Relaxed point defects in BaSm4SeSi3O12 (P-6)

Each is one defect in a periodic cell, named by the atoms that it adds and removes. Nearby atoms may have rearranged, and its site needn't be the most stable one. Unless it was free, the lattice is the bulk crystal's, which may come from another functional.

Si in place of one O atom (Ba4O47Se4Si13Sm16, charge -1, atomic moments summing to 0.5 μB), loosely relaxed in r2SCAN:
84
Lattice="9.8661 0 0 4.933 8.5443 0 0 0 13.9241" pbc="T T T"
Sm 2.356 0.194 0.016
O 4.565 0.99 0.007
Sm 8.519 2.328 0
Si 2.131 3.126 0.102
O 6.37 3.306 0.081
O 10.523 3.725 0.086
Si 6.279 4.963 0.051
Sm 13.515 6.458 0.077
O 3.379 4.144 0.161
O 6.766 0.944 1.347
O 2.374 2.185 1.422
O 5.482 5.304 1.442
Ba 9.909 5.735 1.74
Se 9.832 0.044 1.772
Sm 4.825 2.813 1.796
O 8.936 3.007 2.208
O 7.939 7.823 2.184
O 12.636 6.331 2.27
Sm 7.403 0.017 3.495
O 3.996 1.45 3.511
Sm 11.013 2.142 3.531
O 6.558 2.733 3.487
Si 8.033 3.431 3.488
O 4.132 4.306 3.525
O 11.367 4.342 3.469
O 7.889 5.05 3.485
Si 12.699 5.278 3.514
Sm 6.166 6.452 3.477
O 10.264 7.726 3.48
Si 8.772 8.379 3.468
O 7.95 7.782 4.738
O 8.964 2.992 4.758
O 12.604 6.253 4.811
Sm 4.922 2.854 5.214
Ba 9.855 5.707 5.234
Se 14.789 8.531 5.313
O 6.857 0.998 5.633
O 2.392 2.178 5.575
O 5.602 5.379 5.589
Si 6.101 0.373 6.946
O 4.642 1.143 6.883
Si 2.169 3.05 6.95
O 6.709 3.472 6.898
O 10.62 3.807 6.92
Si 6.534 5.117 6.917
O 7.865 5.994 6.92
Sm 3.673 6.351 6.946
O 11.092 7.321 6.946
Sm 7.476 8.527 6.92
Sm 8.662 2.172 6.977
O 3.54 3.97 7.003
O 2.268 2.027 8.212
O 5.619 5.368 8.238
O 6.787 1.003 8.305
Sm 5.087 2.915 8.663
Ba 9.883 5.68 8.684
O 8.447 7.913 8.823
Se 4.941 8.418 8.765
O 12.573 6.182 9.004
O 8.971 3.041 9.101
O 4.1 1.589 10.31
O 11.689 4.12 10.309
O 4.414 4.412 10.336
Si 12.88 5.227 10.274
Si 8.811 8.504 10.27
Si 8.123 3.44 10.432
O 7.93 5.065 10.448
Sm 7.372 0.038 10.497
Sm 1.332 1.914 10.464
O 6.659 2.716 10.468
Sm 6.101 6.358 10.722
O 10.193 7.76 10.714
O 7.485 8.303 11.193
O 12.814 6.295 11.522
O 9.075 2.982 11.672
Ba 10.367 5.45 12.054
Sm 4.886 2.801 12.164
Se 9.705 0.062 12.361
O 6.72 1.06 12.58
O 2.419 2.256 12.655
O 5.284 5.154 12.651
Si 7.95 6.156 13.424
O 11.26 7.282 13.85
Si 6.082 0.336 13.912

Si in place of one Se atom (Ba4O48Se3Si13Sm16, charge -2), relaxed in r2SCAN:
84
Lattice="9.8661 0 0 4.933 8.5443 0 0 0 13.9241" pbc="T T T"
Si 6.085 0.374 0
Sm 8.672 2.133 0.038
O 10.645 3.791 0.008
O 7.831 5.971 0.01
Sm 13.547 6.441 0.038
O 11.121 7.317 0.01
Sm 7.379 8.504 0.039
O 6.689 1.053 1.364
O 2.502 2.212 1.359
O 5.599 5.269 1.356
Si 4.933 8.538 1.632
Sm 4.933 2.843 1.732
Ba 9.869 5.69 1.724
O 8.947 3.074 2.187
O 12.592 6.201 2.188
O 8.069 7.796 2.183
Sm 11.002 2.063 3.4
Sm 6.16 6.516 3.401
Sm 12.439 8.491 3.399
O 4.073 1.45 3.494
O 6.572 2.792 3.495
Si 8.047 3.471 3.484
O 4.158 4.285 3.493
O 11.358 4.305 3.501
O 7.918 5.09 3.501
Si 12.697 5.223 3.485
O 10.322 7.675 3.503
Si 8.857 8.377 3.483
O 8.958 3.012 4.76
O 12.642 6.238 4.763
O 8 7.823 4.758
Sm 4.935 2.842 5.192
Ba 9.867 5.693 5.238
Se 4.929 8.539 5.295
O 6.827 1.02 5.642
O 2.397 2.11 5.644
O 5.565 5.408 5.643
Sm 8.622 2.186 6.936
Sm 13.523 6.372 6.938
Sm 7.444 8.52 6.936
Si 6.119 0.366 6.961
O 4.619 1.057 6.965
Si 2.192 3.054 6.96
O 6.644 3.476 6.963
O 10.631 3.787 6.96
O 3.544 4.003 6.963
Si 6.487 5.119 6.96
O 7.831 5.995 6.961
O 11.137 7.308 6.961
O 6.799 1.006 8.311
O 2.403 2.145 8.31
O 5.593 5.389 8.309
Sm 4.935 2.843 8.709
Ba 9.868 5.691 8.678
Se 14.794 8.54 8.653
O 8.971 3.021 9.127
O 12.627 6.246 9.127
O 8.004 7.805 9.131
O 4.026 1.452 10.44
O 6.597 2.742 10.441
Si 8.082 3.419 10.434
O 4.186 4.326 10.439
Si 12.725 5.277 10.434
Si 8.8 8.373 10.436
Sm 11.064 2.115 10.461
O 11.396 4.333 10.458
O 7.922 5.04 10.458
Sm 6.182 6.445 10.462
O 10.282 7.695 10.454
Sm 12.366 8.519 10.465
O 9.023 2.973 11.685
O 12.641 6.314 11.685
O 7.95 7.781 11.691
Se 4.937 8.536 12.148
Sm 4.935 2.845 12.182
Ba 9.869 5.692 12.229
O 6.831 0.982 12.592
O 2.374 2.134 12.59
O 5.6 5.414 12.589
O 4.596 1.072 13.852
Si 2.218 3.08 13.923
O 6.646 3.441 13.858
O 3.568 4.022 13.853
Si 6.497 5.08 13.922

Si in place of one Se atom (Ba4O48Se3Si13Sm16, charge -1, atomic moments summing to 0.5 μB), loosely relaxed in r2SCAN:
84
Lattice="9.8661 0 0 4.933 8.5443 0 0 0 13.9241" pbc="T T T"
Sm 8.652 2.182 0.031
O 10.642 3.795 0.011
O 7.834 5.974 0.012
Sm 13.511 6.399 0.034
O 11.12 7.313 0.012
Sm 7.431 8.497 0.033
O 6.687 1.05 1.366
O 2.502 2.214 1.36
O 5.598 5.276 1.354
Si 4.931 8.541 1.562
Sm 4.935 2.844 1.728
Ba 9.867 5.69 1.727
O 8.965 3.056 2.203
O 12.593 6.222 2.201
O 8.051 7.791 2.195
Sm 11.047 2.091 3.39
Sm 6.168 6.469 3.391
Sm 12.39 8.514 3.388
O 4.051 1.454 3.493
O 6.58 2.769 3.493
Si 8.054 3.455 3.493
O 4.173 4.302 3.491
O 11.373 4.304 3.498
O 7.91 5.075 3.494
Si 12.706 5.236 3.493
O 10.314 7.688 3.5
Si 8.841 8.379 3.493
O 8.965 3.021 4.772
O 12.63 6.241 4.772
O 8.004 7.811 4.769
Sm 4.936 2.843 5.199
Ba 9.866 5.692 5.232
Se 14.793 8.54 5.213
O 6.826 1.007 5.632
O 2.389 2.118 5.634
O 5.577 5.413 5.634
Sm 8.62 2.184 6.937
Sm 13.521 6.372 6.937
Sm 7.445 8.521 6.938
Si 6.118 0.359 6.958
O 4.617 1.053 6.956
Si 2.188 3.059 6.958
O 6.647 3.475 6.955
O 10.625 3.788 6.96
O 3.542 4.007 6.955
Si 6.493 5.12 6.958
O 7.836 5.997 6.96
O 11.138 7.302 6.96
O 6.799 1.001 8.307
O 2.4 2.147 8.306
O 5.596 5.39 8.305
Sm 4.936 2.844 8.706
Ba 9.869 5.692 8.685
Se 4.932 8.538 8.657
O 8.971 3.02 9.124
O 12.627 6.244 9.124
O 8.008 7.806 9.125
O 4.011 1.461 10.44
O 6.597 2.726 10.441
Si 8.078 3.411 10.429
O 4.199 4.334 10.439
Si 12.733 5.276 10.429
Si 8.796 8.381 10.43
Sm 11.074 2.116 10.477
O 11.409 4.324 10.463
O 7.911 5.033 10.46
Sm 6.18 6.433 10.477
O 10.282 7.711 10.462
Sm 12.36 8.526 10.479
O 9.022 2.969 11.683
O 12.646 6.315 11.683
O 7.944 7.786 11.687
Sm 4.938 2.846 12.177
Ba 9.868 5.691 12.225
Se 4.937 8.535 12.284
O 6.829 0.99 12.596
O 2.381 2.131 12.593
O 5.593 5.409 12.59
Si 6.09 0.372 13.922
O 4.596 1.066 13.856
Si 2.213 3.077 13.92
O 6.649 3.447 13.868
O 3.562 4.024 13.859
Si 6.495 5.087 13.92

Si in place of one Sm atom (Ba4O48Se4Si13Sm15, charge +1), loosely relaxed in r2SCAN:
84
Lattice="9.8661 0 0 4.933 8.5443 0 0 0 13.9241" pbc="T T T"
Sm 2.517 0.071 0.047
Si 6.436 5.25 0.027
O 7.807 6.056 0.041
Sm 13.491 6.46 0.007
Si 7.934 2.716 0.119
O 6.495 3.547 0.077
O 11.295 7.428 0.065
O 4.778 1.114 0.266
O 7.426 1.224 0.472
O 2.4 2.257 1.324
O 5.548 5.47 1.374
O 8.629 3.238 1.515
Ba 9.906 5.821 1.713
Se 0.027 0.022 1.812
Sm 4.73 2.968 1.771
O 12.667 6.28 2.263
O 8.009 7.833 2.255
Si 8.016 3.318 3.107
O 6.575 2.557 3.202
O 7.912 4.907 3.402
O 3.949 1.507 3.513
Sm 1.394 2.033 3.503
O 11.37 4.307 3.493
Si 12.693 5.262 3.527
Sm 6.256 6.461 3.457
O 10.373 7.831 3.486
Si 8.862 8.419 3.516
O 4.154 4.318 3.576
Sm 12.529 8.444 3.643
O 9.044 2.619 4.147
O 12.589 6.267 4.816
O 8.075 7.776 4.796
Sm 4.963 2.837 5.212
Ba 9.835 5.672 5.224
Se 5.047 8.437 5.328
O 2.437 2.083 5.624
O 5.619 5.313 5.62
O 6.875 0.959 5.669
Sm 8.648 2.019 6.898
Si 2.157 2.996 6.944
O 6.808 3.455 6.922
O 10.511 3.614 6.918
Si 6.543 5.082 6.946
Si 6.107 0.331 6.995
O 4.645 1.085 6.97
O 3.481 3.982 6.954
O 7.844 6.023 6.999
Sm 3.655 6.313 6.986
O 11.069 7.276 6.998
Sm 7.494 8.458 7.023
O 6.849 1.033 8.288
O 2.368 2.068 8.263
O 5.613 5.279 8.286
Se 4.916 8.462 8.579
Sm 5.002 2.866 8.721
Ba 9.825 5.538 8.739
O 12.585 6.179 9.123
O 7.783 7.792 9.374
O 9.072 2.668 9.932
O 10.268 7.676 10.159
O 3.974 1.491 10.345
Sm 12.39 8.437 10.337
Sm 1.384 1.957 10.425
O 4.199 4.347 10.43
Si 12.693 5.224 10.444
O 6.501 2.932 10.54
O 11.403 4.233 10.499
Sm 6.118 6.298 10.45
Si 8.848 8.396 10.468
O 8.014 5.004 10.69
Si 8.008 3.387 10.906
O 12.626 6.283 11.684
O 8.303 7.986 11.937
O 6.274 0.858 12.109
Sm 4.796 2.803 12.139
Ba 9.942 5.856 12.244
Se 4.986 8.504 12.158
O 8.474 3.075 12.533
O 2.421 2.192 12.632
O 5.574 5.438 12.596
Si 6.176 0.433 13.654
Si 2.223 3.209 13.91
O 3.656 4.04 13.896
O 10.892 4.219 13.92
